Relaxed crystal structures

Ca3Si2P4 (P21/c), relaxed in r2SCAN:
{"group": "P2_1/c", "cell": {"a": 7.092, "b": 17.241, "c": 6.931, "beta": 111.77}, "sites": [["Ca", "4e", 0.2168, 0.1837, 0.012], ["Ca", "4e", 0.256, 0.0623, 0.5117], ["Ca", "4e", 0.2613, 0.5581, 0.5046], ["Si", "4e", 0.212, 0.6282, 0.0287], ["Si", "4e", 0.316, 0.7416, 0.9145], ["P", "4e", 0.0102, 0.5615, 0.7563], ["P", "4e", 0.0453, 0.686, 0.2216], ["P", "4e", 0.4927, 0.5681, 0.2389], ["P", "4e", 0.4992, 0.6994, 0.7234]]}
